Relaxed structures: F-43m BeS(100) on P42/nmc Zn3P2(001)

10 cells of BeS(100) on 2 of Zn3P2(001), with [02-1] along [110]; the film is strained by +4.0% and +4.0% in the plane and −3.4% along its normal. The learned potential PET-MAD placed the film on the substrate, for up to three pairs of terminations. DFT then relaxed up to 6 Å on each side of the interface, with the rest of the substrate held and the rest of the film rigid, and the same atoms of each slab alone.

The strained slab of F-43m BeS(100) alone (80 Be and 80 S atoms), relaxed in r2SCAN+rVV10:
160
Lattice="7.9961 7.9961 0 -7.9961 7.9961 0 0 0 32" pbc="T T F"
S 1.217 2.132 6.514
S -5.181 5.331 6.514
S -0.383 6.93 6.513
S 4.414 8.529 6.514
S -1.982 11.728 6.513
Be 0.024 2.728 7.891
Be -3.988 4.734 7.891
Be 0.809 6.333 7.89
Be -1.575 7.526 7.891
Be 5.607 7.932 7.891
Be 3.222 9.125 7.892
Be -5.587 9.531 7.891
Be -0.789 11.131 7.89
Be -3.174 12.323 7.891
Be 1.623 13.923 7.891
S -1.183 1.332 8.946
S 0.416 4.531 8.946
S -2.782 6.13 8.945
S 5.214 6.13 8.946
S -5.98 7.729 8.946
S 2.016 7.728 8.946
S -1.182 9.328 8.946
S -4.381 10.927 8.946
S 3.615 10.928 8.946
S 0.417 12.527 8.946
Be 0.405 0.509 10.134
Be 2.027 3.755 10.133
Be -1.195 5.306 10.134
Be 3.603 6.905 10.133
Be -4.369 6.953 10.134
Be 0.428 8.552 10.133
Be -2.793 10.104 10.133
Be 5.226 10.151 10.134
Be 2.004 11.703 10.134
Be -1.171 13.35 10.133
S 1.216 2.132 11.296
S -1.983 3.73 11.313
S -5.181 5.33 11.296
S 2.815 5.33 11.314
S -0.383 6.929 11.296
S -3.582 8.529 11.313
S 4.414 8.528 11.297
S 1.216 10.127 11.314
S -1.983 11.727 11.296
S -0.383 14.925 11.313
Be -0.383 2.93 12.475
Be -3.582 4.53 12.475
Be 4.414 4.53 12.475
Be 1.216 6.129 12.475
Be -1.983 7.728 12.475
Be 6.013 7.728 12.475
Be -5.181 9.327 12.475
Be 2.815 9.327 12.475
Be -0.384 10.927 12.475
Be 1.216 14.125 12.475
S -1.183 1.331 13.649
S 0.416 4.53 13.649
S -2.782 6.129 13.649
S 5.214 6.129 13.649
S -5.981 7.728 13.649
S 2.015 7.728 13.649
S -1.183 9.327 13.649
S -4.381 10.927 13.649
S 3.615 10.927 13.649
S 0.416 12.526 13.649
Be 0.416 0.532 14.824
Be 2.015 3.73 14.824
Be -1.183 5.329 14.824
Be -4.382 6.929 14.824
Be 3.615 6.928 14.824
Be 0.416 8.528 14.824
Be -2.782 10.127 14.824
Be 5.214 10.127 14.824
Be 2.015 11.726 14.824
Be -1.183 13.325 14.824
S 1.216 2.131 15.999
S -1.983 3.73 15.999
S -5.181 5.329 15.999
S 2.815 5.329 15.999
S -0.384 6.928 15.999
S -3.582 8.528 15.999
S 4.414 8.528 15.999
S 1.216 10.127 15.999
S -1.983 11.726 15.999
S -0.383 14.925 15.999
Be -0.383 2.93 17.174
Be -3.582 4.53 17.174
Be 4.414 4.53 17.174
Be 1.216 6.129 17.174
Be -1.983 7.728 17.174
Be 6.013 7.728 17.174
Be -5.181 9.327 17.174
Be 2.815 9.327 17.174
Be -0.384 10.927 17.174
Be 1.216 14.125 17.174
S -1.183 1.331 18.349
S 0.416 4.53 18.349
S -2.782 6.129 18.349
S 5.214 6.129 18.349
S -5.981 7.728 18.349
S 2.015 7.728 18.349
S -1.183 9.327 18.349
S -4.381 10.927 18.349
S 3.615 10.927 18.349
S 0.416 12.526 18.349
Be 0.416 0.532 19.523
Be 2.015 3.73 19.523
Be -1.183 5.329 19.523
Be -4.382 6.929 19.523
Be 3.615 6.928 19.523
Be 0.416 8.528 19.523
Be -2.782 10.127 19.523
Be 5.214 10.127 19.523
Be 2.015 11.726 19.523
Be -1.183 13.325 19.523
S 1.214 2.131 20.678
S -1.985 3.73 20.698
S -5.183 5.33 20.678
S 2.813 5.329 20.698
S -0.386 6.929 20.678
S -3.584 8.528 20.698
S 4.412 8.528 20.678
S 1.213 10.127 20.698
S -1.985 11.727 20.678
S -0.386 14.925 20.698
Be -0.363 2.918 21.852
Be -3.609 4.54 21.853
Be 4.435 4.517 21.852
Be 1.189 6.14 21.853
Be -1.962 7.716 21.852
Be 5.987 7.739 21.853
Be -5.208 9.338 21.853
Be 2.836 9.315 21.852
Be -0.41 10.937 21.853
Be 1.237 14.112 21.852
S -1.186 1.33 23.036
S 0.414 4.527 23.036
S -2.785 6.128 23.036
S 5.212 6.126 23.036
S -5.983 7.726 23.036
S 2.013 7.727 23.036
S -1.185 9.325 23.036
S -4.384 10.925 23.036
S 3.612 10.924 23.036
S 0.413 12.525 23.036
Be 2.22 4.142 24.065
Be -1.392 4.918 24.063
Be 3.406 6.517 24.063
Be -4.177 7.341 24.065
Be -7.788 8.116 24.063
Be 0.621 8.94 24.065
Be -2.991 9.715 24.063
Be 5.418 10.539 24.065
Be 1.807 11.314 24.063
Be -0.979 13.738 24.065
S -1.977 3.727 25.459
S 2.821 5.327 25.459
S -3.576 8.525 25.459
S 1.221 10.124 25.459
S -0.378 14.922 25.459

The interface (80 Be, 64 P, 80 S and 96 Zn atoms), relaxed in r2SCAN+rVV10:
320
Lattice="7.9961 7.9961 0 -7.9961 7.9961 0 0 0 56" pbc="T T F"
Zn -4.041 5.951 6.676
Zn 3.955 5.951 6.676
Zn -4.041 10.052 6.669
Zn 3.955 10.052 6.669
P -3.977 8.003 7.313
P 4.019 8.003 7.313
P 3.979 4.002 7.585
P 3.979 11.998 7.585
Zn -5.61 8.006 9.008
Zn -2.364 7.995 9.018
Zn 2.386 8.006 9.008
Zn 5.632 7.995 9.018
Zn -2.375 3.991 9.301
Zn 2.355 3.998 9.315
Zn -2.375 11.987 9.301
Zn 2.355 11.994 9.315
P -6.029 6.073 10.185
P -1.947 6.056 10.183
P 1.967 6.073 10.185
P 6.049 6.056 10.183
P -6.042 9.927 10.195
P -1.954 9.928 10.194
P 1.954 9.927 10.195
P 6.042 9.928 10.194
Zn 0.009 5.717 11.448
Zn -3.989 5.79 11.423
Zn 4.007 5.79 11.423
Zn -3.999 10.196 11.429
Zn 3.997 10.196 11.429
Zn 0.009 13.713 11.448
Zn -0.001 2.267 11.463
Zn -0.001 10.263 11.463
Zn -6.023 7.982 11.899
Zn -1.973 7.983 11.898
Zn 1.973 7.982 11.899
Zn 6.023 7.983 11.898
P -3.998 3.998 12.981
P 3.998 3.998 12.981
P -3.998 7.996 12.967
P 3.998 7.996 12.967
P 0 0 13.058
P 0 3.998 13.072
P 0 7.996 13.058
P 0 11.994 13.072
Zn -2.025 3.998 14.19
Zn 2.025 3.998 14.19
Zn -2.025 11.994 14.19
Zn 2.025 11.994 14.19
Zn -3.998 6.257 14.539
Zn 3.998 6.257 14.539
Zn -3.998 9.735 14.539
Zn 3.998 9.735 14.539
Zn 0 1.738 14.64
Zn 0 6.259 14.64
Zn 0 9.734 14.64
Zn 0 14.255 14.64
P -2.03 2.03 15.846
P 2.03 2.03 15.846
P -5.967 5.967 15.846
P -2.03 5.967 15.846
P 2.03 5.967 15.846
P 5.967 5.967 15.846
P -2.03 10.026 15.846
P 2.03 10.026 15.846
Zn -6.259 7.996 17.053
Zn -1.738 7.996 17.053
Zn 1.738 7.996 17.053
Zn 6.259 7.996 17.053
Zn -1.739 3.998 17.153
Zn 1.739 3.998 17.153
Zn -1.739 11.994 17.153
Zn 1.739 11.994 17.153
Zn -3.998 5.971 17.502
Zn 3.998 5.971 17.502
Zn -3.998 10.021 17.502
Zn 3.998 10.021 17.502
P 0 0 18.634
P -3.998 7.996 18.62
P 0 7.996 18.634
P 3.998 7.996 18.62
P -3.998 3.998 18.711
P 0 3.998 18.725
P 3.998 3.998 18.711
P 0 11.994 18.725
Zn 0 1.973 19.843
Zn 0 6.023 19.843
Zn 0 9.969 19.843
Zn 0 14.019 19.843
Zn -5.737 7.996 20.192
Zn -2.259 7.996 20.192
Zn 2.259 7.996 20.192
Zn 5.737 7.996 20.192
Zn -2.261 3.998 20.293
Zn 2.261 3.998 20.293
Zn -2.261 11.994 20.293
Zn 2.261 11.994 20.293
P -1.969 1.969 21.499
P 1.969 1.969 21.499
P -6.028 6.027 21.499
P -1.969 6.028 21.499
P 1.969 6.027 21.499
P 6.028 6.028 21.499
P -1.969 9.965 21.499
P 1.969 9.965 21.499
Zn -3.998 5.736 22.706
Zn 3.998 5.736 22.706
Zn -3.998 10.257 22.706
Zn 3.998 10.257 22.706
Zn 0 2.259 22.806
Zn 0 5.737 22.806
Zn 0 10.255 22.806
Zn 0 13.733 22.806
Zn -6.023 7.996 23.155
Zn -1.973 7.996 23.155
Zn 1.973 7.996 23.155
Zn 6.023 7.996 23.155
P 3.942 11.99 24.241
P -0.028 3.987 24.344
P 3.943 4.013 24.263
P -3.998 7.996 24.273
P 3.998 7.996 24.273
P -0.065 12.01 24.34
P -7.994 7.994 24.392
P 0 7.989 24.371
Zn -2.069 4.088 25.369
Zn 1.982 4.111 25.446
Zn -2.085 11.992 25.439
Zn 1.967 11.975 25.401
Zn 4.067 9.739 25.828
Zn 0.025 1.81 25.949
Zn -4.033 6.273 25.859
Zn -4.031 9.783 25.862
Zn 0.022 9.81 25.903
Zn 0.003 6.217 25.953
Zn 4.043 6.294 25.954
Zn 0.01 14.201 25.966
P 2.12 10.047 27.046
P -2.08 5.873 27.088
P 5.969 10.009 27.14
P -2.031 10.085 27.106
P 2.057 2.096 27.209
P -5.93 5.979 27.168
P 2.054 6.017 27.192
P -1.99 13.868 27.258
Zn -1.72 7.959 27.912
Zn -6.352 8.021 28.117
Zn 6.333 7.979 28.103
Zn 1.491 8.101 28.071
Zn 1.819 11.965 28.24
Zn -1.701 3.951 28.295
Zn 1.65 4.072 28.334
Zn -1.443 11.904 28.385
P -0.222 8.138 29.627
P -0.017 0.027 29.841
P -0.109 4.093 30.002
P 0.399 11.839 30.07
Zn -0.135 13.893 30.638
Zn 0.03 6.264 30.695
Zn 0.427 2.068 30.765
Zn -0.615 9.935 30.899
Be 1.566 11.284 31.887
Be -1.043 4.309 31.962
Be -7.805 7.88 31.99
S -2.121 2.893 32.819
S 2.681 4.538 32.801
S -3.671 7.74 32.784
S 4.308 7.851 32.768
S 1.128 9.506 32.811
S -2.015 10.948 32.79
S 2.72 12.652 32.763
S 1.112 1.405 32.933
S -0.52 6.037 32.951
S -0.502 14.236 32.951
Be 3.266 6.319 33.287
Be -2.786 9.297 33.547
Be -3.716 3.783 33.928
Be 2.796 8.757 33.913
Be -0.571 2.182 34.047
Be 1.1 5.225 34.033
Be -2.199 6.852 33.972
Be 5.845 7.08 34.008
Be -5.234 8.464 33.977
Be -0.388 10.29 34.015
Be -3.703 11.822 33.952
Be 1.193 13.39 33.999
S 1.954 6.965 35.131
S -2.913 5.344 35.217
S 5.112 5.386 35.186
S -6.068 6.98 35.223
S -1.302 8.593 35.158
S 6.685 8.586 35.243
S -4.423 10.154 35.161
S 3.52 10.215 35.212
S 0.333 11.826 35.235
S 0.306 3.734 35.259
Be 1.89 2.981 36.402
Be -1.304 4.572 36.375
Be -4.481 6.169 36.374
Be 3.533 6.178 36.385
Be -7.684 7.777 36.366
Be 0.333 7.771 36.381
Be -2.87 9.377 36.413
Be 5.1 9.395 36.376
Be 1.926 10.994 36.368
Be -1.261 12.583 36.38
S 1.119 1.382 37.553
S -2.08 2.981 37.553
S 2.718 4.581 37.553
S -0.481 6.18 37.553
S -3.679 7.779 37.553
S 4.317 7.779 37.553
S 1.119 9.378 37.553
S -2.08 10.977 37.553
S 2.718 12.577 37.553
S -0.481 14.176 37.553
Be -0.481 2.182 38.728
Be -3.679 3.781 38.728
Be 1.119 5.38 38.728
Be -2.08 6.979 38.728
Be 5.916 6.979 38.728
Be -5.278 8.579 38.728
Be 2.718 8.579 38.728
Be -0.48 10.178 38.728
Be -3.679 11.777 38.728
Be 1.119 13.376 38.728
S 0.319 3.781 39.903
S -2.879 5.38 39.903
S 5.117 5.38 39.903
S -6.078 6.979 39.903
S 1.918 6.979 39.903
S -1.28 8.579 39.903
S 6.716 8.579 39.903
S -4.479 10.178 39.903
S 3.518 10.178 39.903
S 0.319 11.777 39.903
Be 1.918 2.981 41.078
Be -1.28 4.581 41.078
Be -4.479 6.18 41.078
Be 3.518 6.18 41.078
Be -7.677 7.779 41.078
Be 0.319 7.779 41.078
Be -2.879 9.378 41.078
Be 5.117 9.378 41.078
Be 1.918 10.977 41.078
Be -1.28 12.577 41.078
S 1.119 1.382 42.252
S -2.08 2.981 42.252
S 2.718 4.581 42.252
S -0.481 6.18 42.252
S -3.679 7.779 42.252
S 4.317 7.779 42.252
S 1.119 9.378 42.252
S -2.08 10.977 42.252
S 2.718 12.577 42.252
S -0.481 14.176 42.252
Be -0.481 2.182 43.427
Be -3.679 3.781 43.427
Be 1.119 5.38 43.427
Be -2.08 6.979 43.427
Be 5.916 6.979 43.427
Be -5.278 8.579 43.427
Be 2.718 8.579 43.427
Be -0.48 10.178 43.427
Be -3.679 11.777 43.427
Be 1.119 13.376 43.427
S 0.319 3.781 44.602
S -2.879 5.38 44.602
S 5.117 5.38 44.602
S -6.078 6.979 44.602
S 1.918 6.979 44.602
S -1.28 8.579 44.602
S 6.716 8.579 44.602
S -4.479 10.178 44.602
S 3.518 10.178 44.602
S 0.319 11.777 44.602
Be 1.918 2.982 45.756
Be -1.28 4.58 45.765
Be -4.479 6.181 45.756
Be 3.517 6.18 45.765
Be -7.677 7.779 45.765
Be 0.318 7.78 45.756
Be -2.879 9.378 45.765
Be 5.116 9.379 45.756
Be 1.918 10.977 45.765
Be -1.281 12.578 45.756
S 1.119 1.388 46.932
S -2.083 2.976 46.935
S 2.714 4.575 46.935
S -0.48 6.186 46.932
S -3.683 7.774 46.935
S 4.318 7.785 46.932
S 1.115 9.373 46.935
S -2.079 10.983 46.932
S 2.719 12.583 46.932
S -0.484 14.17 46.935
Be -0.482 2.179 48.122
Be -3.683 3.782 48.12
Be 1.115 5.381 48.12
Be -2.081 6.977 48.122
Be 5.912 6.98 48.12
Be -5.282 8.579 48.12
Be 2.717 8.576 48.122
Be -0.484 10.179 48.12
Be -3.68 11.775 48.122
Be 1.118 13.374 48.122
S 0.236 3.82 49.324
S -2.792 5.332 49.326
S 5.034 5.419 49.324
S 2.006 6.931 49.326
S -6.161 7.018 49.324
S 6.803 8.53 49.326
S -1.363 8.617 49.324
S -4.391 10.13 49.326
S 3.435 10.217 49.324
S 0.406 11.729 49.326
Be 1.925 2.986 49.403
Be -4.472 6.185 49.403
Be 0.326 7.784 49.403
Be 5.123 9.383 49.403
Be -1.273 12.582 49.403

The strained slab of F-43m BeS(100) alone (80 Be and 80 S atoms), relaxed in r2SCAN+rVV10:
160
Lattice="7.9961 7.9961 0 -7.9961 7.9961 0 0 0 30.24" pbc="T T F"
Be -1.274 4.575 6.726
Be 3.522 6.174 6.725
Be -7.67 7.773 6.725
Be -2.873 9.373 6.727
Be 1.924 10.972 6.753
S 1.166 1.459 6.854
S -2.115 2.893 6.856
S 2.682 4.491 6.854
S -0.432 6.257 6.856
S -3.715 7.692 6.857
S 4.363 7.856 6.857
S 1.084 9.289 6.863
S -2.031 11.055 6.858
S 2.765 12.653 6.861
S -0.515 14.087 6.857
Be -0.474 2.176 8.067
Be -3.672 3.777 8.069
Be 1.126 5.373 8.068
Be -2.074 6.974 8.067
Be 5.922 6.974 8.066
Be -5.273 8.574 8.068
Be 2.723 8.57 8.071
Be -0.475 10.17 8.07
Be -3.674 11.771 8.067
Be 1.126 13.373 8.07
S 0.325 3.775 9.264
S -2.872 5.375 9.266
S 5.122 5.375 9.264
S -6.071 6.975 9.267
S 1.923 6.972 9.267
S -1.276 8.572 9.266
S 6.722 8.573 9.264
S -4.473 10.173 9.265
S 3.524 10.172 9.268
S 0.324 11.772 9.267
Be 1.924 2.976 10.437
Be -1.273 4.575 10.438
Be -4.472 6.174 10.437
Be 3.523 6.173 10.438
Be -7.671 7.774 10.438
Be 0.324 7.773 10.437
Be -2.874 9.372 10.438
Be 5.125 9.372 10.437
Be 1.924 10.972 10.44
Be -1.277 12.572 10.437
S 1.124 1.376 11.611
S -2.074 2.976 11.611
S 2.723 4.575 11.611
S -0.475 6.174 11.611
S -3.673 7.773 11.611
S 4.323 7.773 11.611
S 1.124 9.373 11.611
S -2.074 10.972 11.611
S 2.723 12.571 11.611
S -0.475 14.17 11.611
Be -0.475 2.176 12.786
Be -3.673 3.775 12.786
Be 1.124 5.375 12.786
Be -2.074 6.974 12.786
Be 5.922 6.974 12.786
Be -5.273 8.573 12.786
Be 2.723 8.573 12.786
Be -0.475 10.172 12.786
Be -3.673 11.771 12.786
Be 1.124 13.37 12.786
S 0.325 3.775 13.961
S -2.874 5.375 13.961
S 5.122 5.375 13.961
S -6.072 6.974 13.961
S 1.924 6.974 13.961
S -1.275 8.573 13.961
S 6.722 8.573 13.961
S -4.473 10.172 13.961
S 3.523 10.172 13.961
S 0.325 11.771 13.961
Be 1.924 2.976 15.135
Be -1.275 4.575 15.135
Be -4.473 6.174 15.135
Be 3.523 6.174 15.135
Be -7.672 7.773 15.135
Be 0.325 7.773 15.135
Be -2.874 9.373 15.135
Be 5.122 9.373 15.135
Be 1.924 10.972 15.135
Be -1.275 12.571 15.135
S 1.124 1.376 16.31
S -2.074 2.976 16.31
S 2.723 4.575 16.31
S -0.475 6.174 16.31
S -3.673 7.773 16.31
S 4.323 7.773 16.31
S 1.124 9.373 16.31
S -2.074 10.972 16.31
S 2.723 12.571 16.31
S -0.475 14.17 16.31
Be -0.475 2.176 17.485
Be -3.673 3.775 17.485
Be 1.124 5.375 17.485
Be -2.074 6.974 17.485
Be 5.922 6.974 17.485
Be -5.273 8.573 17.485
Be 2.723 8.573 17.485
Be -0.475 10.172 17.485
Be -3.673 11.771 17.485
Be 1.124 13.37 17.485
S 0.325 3.775 18.66
S -2.874 5.375 18.66
S 5.122 5.375 18.66
S -6.072 6.974 18.66
S 1.924 6.974 18.66
S -1.275 8.573 18.66
S 6.722 8.573 18.66
S -4.473 10.172 18.66
S 3.523 10.172 18.66
S 0.325 11.771 18.66
Be 1.923 2.977 19.813
Be -1.275 4.575 19.823
Be -4.474 6.175 19.813
Be 3.523 6.174 19.823
Be -7.672 7.773 19.823
Be 0.324 7.774 19.813
Be -2.874 9.372 19.823
Be 5.122 9.373 19.813
Be 1.924 10.972 19.823
Be -1.275 12.572 19.813
S 1.125 1.382 20.989
S -2.078 2.97 20.993
S 2.72 4.569 20.993
S -0.474 6.18 20.989
S -3.677 7.768 20.993
S 4.323 7.779 20.989
S 1.121 9.367 20.993
S -2.073 10.978 20.989
S 2.724 12.577 20.989
S -0.479 14.165 20.993
Be -0.476 2.174 22.18
Be -3.677 3.776 22.178
Be 1.12 5.375 22.178
Be -2.075 6.971 22.18
Be 5.918 6.975 22.178
Be -5.277 8.574 22.178
Be 2.723 8.571 22.18
Be -0.479 10.173 22.178
Be -3.674 11.769 22.18
Be 1.123 13.368 22.18
S 0.242 3.814 23.382
S -2.787 5.326 23.384
S 5.039 5.413 23.382
S 2.011 6.926 23.384
S -6.155 7.013 23.382
S 6.809 8.525 23.384
S -1.357 8.612 23.382
S -4.386 10.124 23.384
S 3.44 10.211 23.382
S 0.412 11.723 23.384
Be 1.93 2.981 23.461
Be -4.466 6.179 23.461
Be 0.331 7.778 23.461
Be 5.129 9.377 23.461
Be -1.268 12.576 23.461

The interface (80 Be, 64 P, 80 S and 96 Zn atoms), relaxed in r2SCAN+rVV10:
320
Lattice="7.9961 7.9961 0 -7.9961 7.9961 0 0 0 60.48" pbc="T T F"
Zn -4.041 5.951 7.713
Zn 3.955 5.951 7.713
Zn -4.041 10.052 7.707
Zn 3.955 10.052 7.707
P -3.977 8.003 8.351
P 4.019 8.003 8.351
P 3.979 4.002 8.622
P 3.979 11.998 8.622
Zn -5.61 8.006 10.046
Zn 2.386 8.006 10.046
Zn -2.364 7.995 10.056
Zn 5.632 7.995 10.056
Zn -2.375 3.991 10.338
Zn -2.375 11.987 10.338
Zn 2.355 3.998 10.352
Zn 2.355 11.994 10.352
P -6.029 6.073 11.223
P -1.947 6.056 11.221
P 1.967 6.073 11.223
P 6.049 6.056 11.221
P -6.042 9.927 11.232
P -1.954 9.928 11.231
P 1.954 9.927 11.232
P 6.042 9.928 11.231
Zn -0.001 2.267 12.5
Zn 0.009 5.717 12.485
Zn -3.989 5.79 12.46
Zn 4.007 5.79 12.46
Zn -3.999 10.196 12.466
Zn 3.997 10.196 12.466
Zn -0.001 10.263 12.5
Zn 0.009 13.713 12.485
Zn -6.023 7.982 12.937
Zn -1.973 7.983 12.936
Zn 1.973 7.982 12.937
Zn 6.023 7.983 12.936
P -3.998 3.998 14.019
P 3.998 3.998 14.019
P -3.998 7.996 14.004
P 3.998 7.996 14.004
P 0 0 14.095
P 0 3.998 14.11
P 0 7.996 14.095
P 0 11.994 14.11
Zn -2.025 3.998 15.227
Zn 2.025 3.998 15.227
Zn -2.025 11.994 15.227
Zn 2.025 11.994 15.227
Zn -3.998 6.257 15.576
Zn 3.998 6.257 15.576
Zn -3.998 9.735 15.576
Zn 3.998 9.735 15.576
Zn 0 1.738 15.677
Zn 0 6.259 15.677
Zn 0 9.734 15.677
Zn 0 14.255 15.677
P -2.03 2.03 16.884
P 2.03 2.03 16.884
P -5.967 5.967 16.884
P -2.03 5.967 16.884
P 2.03 5.967 16.884
P 5.967 5.967 16.884
P -2.03 10.026 16.884
P 2.03 10.026 16.884
Zn -6.259 7.996 18.09
Zn -1.738 7.996 18.09
Zn 1.738 7.996 18.09
Zn 6.259 7.996 18.09
Zn -1.739 3.998 18.191
Zn 1.739 3.998 18.191
Zn -1.739 11.994 18.191
Zn 1.739 11.994 18.191
Zn -3.998 5.971 18.54
Zn 3.998 5.971 18.54
Zn -3.998 10.021 18.54
Zn 3.998 10.021 18.54
P 0 0 19.672
P -3.998 3.998 19.748
P 3.998 3.998 19.748
P -3.998 7.996 19.657
P 0 7.996 19.672
P 3.998 7.996 19.657
P 0 3.998 19.763
P 0 11.994 19.763
Zn 0 1.973 20.881
Zn 0 6.023 20.881
Zn 0 9.969 20.881
Zn 0 14.019 20.881
Zn -5.737 7.996 21.229
Zn -2.259 7.996 21.229
Zn 2.259 7.996 21.229
Zn 5.737 7.996 21.229
Zn -2.261 3.998 21.33
Zn 2.261 3.998 21.33
Zn -2.261 11.994 21.33
Zn 2.261 11.994 21.33
P -1.969 1.969 22.537
P 1.969 1.969 22.537
P -6.028 6.027 22.537
P -1.969 6.028 22.537
P 1.969 6.027 22.537
P 6.028 6.028 22.537
P -1.969 9.965 22.537
P 1.969 9.965 22.537
Zn -3.998 5.736 23.743
Zn 3.998 5.736 23.743
Zn -3.998 10.257 23.743
Zn 3.998 10.257 23.743
Zn 0 2.259 23.844
Zn 0 5.737 23.844
Zn 0 10.255 23.844
Zn 0 13.733 23.844
Zn -6.023 7.996 24.193
Zn -1.973 7.996 24.193
Zn 1.973 7.996 24.193
Zn 6.023 7.996 24.193
P -3.977 4.01 25.282
P -3.998 7.996 25.311
P 3.998 7.996 25.311
P -3.972 11.999 25.287
P 0.02 4 25.368
P -7.995 7.994 25.393
P 0 7.99 25.394
P 0.014 12.004 25.37
Zn 2.051 4.031 26.494
Zn -2.006 4.069 26.499
Zn -2.006 12.04 26.512
Zn 2.045 12.071 26.491
Zn -4.007 9.715 26.933
Zn 4.006 9.756 26.883
Zn 0 1.792 26.969
Zn 0.011 6.23 26.998
Zn 4.031 6.328 26.986
Zn -3.999 6.355 27.016
Zn 0.001 9.801 26.95
Zn 0.006 14.257 27.021
P -2.05 10.042 28.144
P 5.941 10.048 28.134
P 2.058 10.083 28.111
P 2.039 2.049 28.165
P 2.059 5.922 28.177
P -2.031 5.965 28.209
P 5.975 5.999 28.23
P 2.038 13.952 28.223
Zn 1.67 8.026 29.066
Zn -6.457 8.02 29.199
Zn -1.469 8.028 29.152
Zn 6.457 8.076 29.232
Zn -1.605 11.984 29.333
Zn -1.631 3.97 29.353
Zn 1.549 3.978 29.371
Zn 1.569 11.968 29.372
P 0.173 8.083 30.816
P 0.013 0.089 30.972
P -0.07 3.893 31.047
P -0.044 11.942 31.03
Zn 0.072 6.015 31.48
Zn 0.029 14.016 31.775
Zn -0.187 9.945 31.989
Zn 0.523 1.986 32.072
S 2.075 2.703 33.783
S -2.772 4.429 33.803
S 3.641 7.595 33.772
S -1.364 9.178 33.869
S 0.753 14.151 33.997
Be -2.186 3.241 35.207
Be 1.434 3.946 35.199
Be -3.339 5.578 35.239
Be 4.218 6.43 35.195
Be 3.078 8.771 35.195
Be -0.569 8.015 35.254
Be -5.361 9.559 35.286
Be -1.79 10.426 35.315
Be 1.108 12.787 35.336
Be -0.131 15.246 35.339
S -0.353 3.594 36.245
S 2.836 5.175 36.223
S 1.242 8.413 36.235
S -5.112 5.19 36.342
S -1.952 6.81 36.277
S 6.042 6.796 36.258
S -3.576 10.009 36.31
S 4.448 9.995 36.259
S -0.35 11.606 36.276
S -6.743 8.428 36.357
Be 2.027 6.786 37.428
Be 0.429 2.029 37.494
Be -1.125 5.21 37.452
Be -5.921 6.801 37.504
Be -2.754 8.391 37.478
Be 5.258 8.413 37.455
Be 0.469 9.996 37.463
Be -4.358 11.623 37.472
Be 3.654 11.569 37.488
Be -1.171 13.204 37.47
S -1.159 1.206 38.648
S 2.045 2.819 38.649
S -2.732 4.4 38.635
S 0.455 6.004 38.632
S 3.641 7.595 38.613
S -1.145 9.204 38.634
S 2.05 10.793 38.648
S -2.753 12.403 38.642
S 0.446 13.997 38.64
S -4.339 7.605 38.66
Be -1.948 2.805 39.815
Be 1.25 4.404 39.815
Be -3.548 6.004 39.815
Be 4.449 6.003 39.815
Be -0.349 7.603 39.815
Be -5.147 9.202 39.815
Be 2.849 9.202 39.815
Be -1.948 10.801 39.815
Be 1.25 12.4 39.815
Be -0.349 15.599 39.815
S -0.349 3.605 40.99
S -5.147 5.204 40.99
S 2.849 5.204 40.99
S -1.948 6.803 40.99
S 6.048 6.803 40.99
S -6.746 8.402 40.99
S 1.25 8.402 40.99
S -3.548 10.002 40.99
S 4.449 10.002 40.99
S -0.349 11.601 40.99
Be 0.451 2.005 42.165
Be -1.149 5.204 42.165
Be -5.946 6.803 42.165
Be 2.05 6.803 42.165
Be -2.748 8.402 42.165
Be 5.248 8.402 42.165
Be 0.451 10.002 42.165
Be -4.347 11.601 42.165
Be 3.649 11.601 42.165
Be -1.149 13.2 42.165
S -1.149 1.206 43.34
S 2.05 2.805 43.34
S -2.748 4.404 43.34
S 0.451 6.004 43.34
S -4.347 7.603 43.34
S 3.649 7.603 43.34
S -1.149 9.202 43.34
S 2.05 10.801 43.34
S -2.748 12.4 43.34
S 0.451 14 43.34
Be -1.948 2.805 44.515
Be 1.25 4.404 44.515
Be -3.548 6.004 44.515
Be 4.449 6.003 44.515
Be -0.349 7.603 44.515
Be -5.147 9.202 44.515
Be 2.849 9.202 44.515
Be -1.948 10.801 44.515
Be 1.25 12.4 44.515
Be -0.349 15.599 44.515
S -0.349 3.605 45.69
S -5.147 5.204 45.69
S 2.849 5.204 45.69
S -1.948 6.803 45.69
S 6.048 6.803 45.69
S -6.746 8.402 45.69
S 1.25 8.402 45.69
S -3.548 10.002 45.69
S 4.449 10.002 45.69
S -0.349 11.601 45.69
Be 0.451 2.005 46.864
Be -1.149 5.204 46.864
Be -5.946 6.803 46.864
Be 2.05 6.803 46.864
Be -2.748 8.402 46.864
Be 5.248 8.402 46.864
Be 0.451 10.002 46.864
Be -4.347 11.601 46.864
Be 3.649 11.601 46.864
Be -1.149 13.2 46.864
S -1.149 1.204 48.039
S 2.05 2.803 48.019
S -2.747 4.402 48.019
S 0.451 6.001 48.039
S -4.347 7.6 48.039
S 3.65 7.601 48.019
S -1.148 9.2 48.019
S 2.05 10.799 48.039
S -2.748 12.398 48.039
S 0.451 13.997 48.019
Be -1.961 2.826 49.193
Be 1.261 4.378 49.194
Be -3.537 5.977 49.194
Be 4.436 6.024 49.193
Be -0.362 7.624 49.193
Be -5.159 9.223 49.193
Be 2.86 9.175 49.194
Be -1.938 10.774 49.194
Be 1.238 12.421 49.193
Be -0.338 15.572 49.194
S -0.352 3.603 50.377
S -5.149 5.202 50.377
S 2.848 5.201 50.377
S -1.949 6.8 50.377
S 6.045 6.801 50.377
S -6.747 8.399 50.377
S 1.248 8.4 50.377
S -3.55 9.999 50.377
S 4.447 9.999 50.377
S -0.35 11.598 50.377
Be 0.039 1.797 51.404
Be -0.736 5.408 51.405
Be 1.638 6.595 51.404
Be -5.534 7.008 51.405
Be -3.16 8.194 51.404
Be 5.661 8.607 51.405
Be 0.863 10.206 51.405
Be 3.237 11.392 51.404
Be -3.935 11.805 51.405
Be -1.56 12.991 51.404
S -1.151 1.211 52.8
S 0.448 6.009 52.8
S -4.35 7.608 52.8
S 2.047 10.807 52.8
S -2.751 12.406 52.8
